Relaxed point defects in HgMoO4 (I41/a)

Each is one defect in a periodic cell, named by the atoms that it adds and removes. Nearby atoms may have rearranged, and its site needn't be the most stable one. Unless it was free, the lattice is the bulk crystal's, which may come from another functional.

One O vacancy (Hg10Mo10O39), relaxed in HSE06:
59
Lattice="7.9002 2.6334 -5.6616 5.2668 10.5336 -11.3231 -10.5336 5.2668 11.3231" pbc="T T T"
Mo 7.792 11.804 -12.633
O 9.128 12.667 -11.863
O 6.754 10.996 -11.479
O 9.218 9.914 -10.943
O 6.743 13.713 -10.948
Mo 7.93 9.191 -9.92
Hg 5.296 11.736 -9.864
O 7.161 10.401 -8.884
O 4.645 15.607 -8.11
O 5.878 8.018 -7.985
O 6.19 13.086 -8
O 4.368 10.518 -7.905
Hg 2.615 11.852 -7.092
Mo 5.206 9.269 -6.966
O 4.027 13.623 -6.214
O 6.487 4.908 -6.029
O 3.996 8.512 -5.901
O 4.083 5.713 -5.25
O 1.342 12.613 -5.214
O 4.085 11.144 -5.012
Mo 5.396 6.433 -4.306
Hg 2.578 9.191 -4.271
Mo 0.082 11.813 -4.284
Hg 2.529 14.639 -4.285
Hg 2.603 3.96 -4.233
O 4.212 2.584 -3.297
O 0.889 10.537 -3.343
O -0.722 13.058 -3.33
O 0.825 5.332 -3.244
O 0.573 15.939 -3.228
O 1.985 7.872 -2.478
O 3.458 5.222 -2.366
O 1.403 2.248 -2.299
O -2.057 15.819 -2.332
Mo 2.714 6.581 -1.493
Hg -0.035 4.066 -1.396
Hg 0.061 9.181 -1.448
Mo -2.567 11.731 -1.433
Hg -0.064 14.483 -1.396
O 1.414 5.839 -0.545
O -1.365 7.38 -0.443
O -1.351 12.467 -0.372
O 1.289 8.44 0.366
O -1.318 4.782 0.455
O -3.823 13.619 0.517
O -1.439 9.828 0.777
Hg 0.166 6.543 1.287
Mo -2.782 9.357 1.739
O -1.704 2.544 2.313
O -3.568 10.829 2.299
O -3.291 4.894 2.464
Hg -2.181 6.944 2.952
O -4.402 8.416 3.209
O -6.152 10.64 3.361
Mo -5.319 9.409 4.321
O -6.505 8.408 5.164
O -4.057 4.672 5.264
O -4.135 7.427 6.233
Mo -5.42 6.642 7.074
